Relaxed structures from a DFT study of a vacancy of Zn next to interstitial H in ZnO (P63mc)

They can include metastable forms, forms that only their symmetry keeps from distorting, and reference structures, such as a clean host or a free molecule. Many lattices were held, and may come from another functional. Learned potentials proposed many of the starting structures, and made any amorphous part.

A supercell with the defect (1 H, 70 O and 69 Zn atoms, charge -1), relaxed in r2SCAN:
140
Lattice="0 11.2078 -5.2115 8.0885 -8.4059 -5.2115 -8.0885 -8.4059 -5.2115" pbc="T T T"
O -0.008 -9.341 -13.656
O -0.006 -3.727 -13.647
Zn -0.017 -7.475 -13.019
Zn -1.623 -4.665 -13.018
Zn 1.607 -4.666 -13.026
Zn -0.01 -1.856 -13.019
Zn 3.235 -1.868 -13.036
Zn -3.286 -1.804 -13.037
O -0.007 -13.075 -11.053
O -1.621 -10.284 -11.072
O 1.609 -10.274 -11.051
O -3.239 -7.476 -11.067
O 3.234 -7.474 -11.09
O 3.234 -1.863 -11.057
O 1.625 0.937 -11.052
O 4.851 0.944 -11.063
O -0.013 -7.481 -11.04
O -1.619 -4.678 -11.041
O 1.611 -4.668 -11.046
O -3.234 -1.872 -11.047
O 0 -1.864 -11.041
O -1.609 0.937 -11.046
O -4.891 0.954 -10.926
Zn -4.862 -0.892 -10.488
Zn -3.276 1.853 -10.495
Zn -0.015 -14.935 -10.409
Zn -1.634 -12.139 -10.416
Zn 1.608 -12.139 -10.423
Zn -0.022 -9.352 -10.41
Zn -1.634 -6.55 -10.405
Zn 1.617 -6.55 -10.447
Zn -3.238 -3.727 -10.432
Zn -0.007 -3.734 -10.422
Zn 3.237 -3.737 -10.447
Zn -1.632 -0.924 -10.427
Zn 1.615 -0.928 -10.423
Zn 4.855 -0.925 -10.444
Zn -6.469 1.865 -10.416
Zn -0.003 1.871 -10.433
Zn 3.234 1.88 -10.424
Zn 6.463 1.881 -10.417
O -3.186 -9.277 -8.475
O 3.244 -9.34 -8.46
O 4.859 -6.551 -8.47
O 1.622 -6.547 -8.465
O 3.242 -3.744 -8.473
O 6.475 -3.749 -8.462
O -4.86 -0.957 -8.453
O 4.861 -0.931 -8.472
O -3.221 1.872 -8.457
O -1.613 -12.145 -8.445
O 1.618 -12.144 -8.445
O 0.004 -9.353 -8.437
O -4.846 -6.521 -8.444
O -1.606 -6.509 -8.434
O -6.479 -3.746 -8.442
O -3.23 -3.731 -8.445
O 0.009 -3.724 -8.444
O -1.61 -0.939 -8.44
O 1.626 -0.93 -8.444
O -6.502 1.879 -8.415
O 0.008 1.859 -8.447
O 3.237 1.875 -8.448
O 6.464 1.873 -8.445
O 1.602 4.648 -8.447
O -4.859 4.673 -8.441
O -1.616 4.668 -8.449
O 4.864 4.676 -8.436
Zn -4.853 0.929 -7.891
Zn -1.695 -10.266 -7.825
Zn 1.617 -10.274 -7.823
Zn 4.858 -10.266 -7.828
Zn -3.227 -7.499 -7.815
Zn -0.005 -7.483 -7.831
Zn 3.236 -7.472 -7.825
Zn -4.846 -4.654 -7.819
Zn -1.609 -4.655 -7.813
Zn 1.627 -4.678 -7.839
Zn 4.852 -4.681 -7.835
Zn -6.472 -1.869 -7.822
Zn -3.242 -1.859 -7.829
Zn 0.008 -1.863 -7.813
Zn 3.252 -1.877 -7.846
Zn 6.464 -1.879 -7.823
Zn -1.62 0.937 -7.833
Zn 1.627 0.941 -7.817
Zn 4.85 0.932 -7.817
Zn -3.237 3.726 -7.842
Zn -0.003 3.728 -7.819
Zn 3.24 3.756 -7.825
Zn -1.622 6.528 -7.823
Zn 1.646 6.544 -7.821
O 1.62 -4.669 -5.872
O 4.857 -4.67 -5.87
O 3.254 -1.879 -5.885
O -3.234 3.734 -5.855
O -6.488 -7.458 -5.827
O 0.011 -7.468 -5.845
O 3.24 -7.464 -5.848
O 6.462 -7.464 -5.843
O -3.231 -7.448 -5.829
O -4.857 -4.666 -5.835
O -1.612 -4.659 -5.832
O -3.23 -1.866 -5.839
O 0.019 -1.864 -5.827
O -1.612 0.928 -5.844
O 1.624 0.924 -5.828
O -0.001 3.721 -5.838
O 3.235 3.731 -5.841
O -1.618 6.538 -5.846
O 1.601 6.518 -5.835
O -0.019 9.343 -5.832
Zn 1.666 -0.954 -5.27
Zn -4.851 -6.541 -5.212
Zn -1.608 -6.538 -5.223
Zn 1.624 -6.52 -5.21
Zn 4.847 -6.515 -5.196
Zn -3.236 -3.736 -5.214
Zn 0.022 -3.746 -5.214
Zn 3.243 -3.725 -5.173
Zn 4.844 -0.952 -5.162
Zn -4.859 -0.927 -5.234
Zn -1.61 -0.938 -5.218
Zn -3.243 1.86 -5.242
Zn 0.002 1.859 -5.214
Zn 3.251 1.867 -5.21
Zn -1.617 4.668 -5.227
Zn 1.619 4.665 -5.212
Zn 0.007 7.468 -5.207
O 3.205 -3.81 -3.273
O -3.235 -3.732 -3.234
O -0.008 -3.749 -3.239
O 1.657 -0.955 -3.228
O -1.586 -0.94 -3.235
O 0.018 1.841 -3.232
H 2.464 -1.42 -2.91
Zn -0.012 -1.918 -2.575
Zn -1.618 0.932 -2.606
Zn 1.653 0.97 -2.575
Zn -0.004 3.724 -2.603
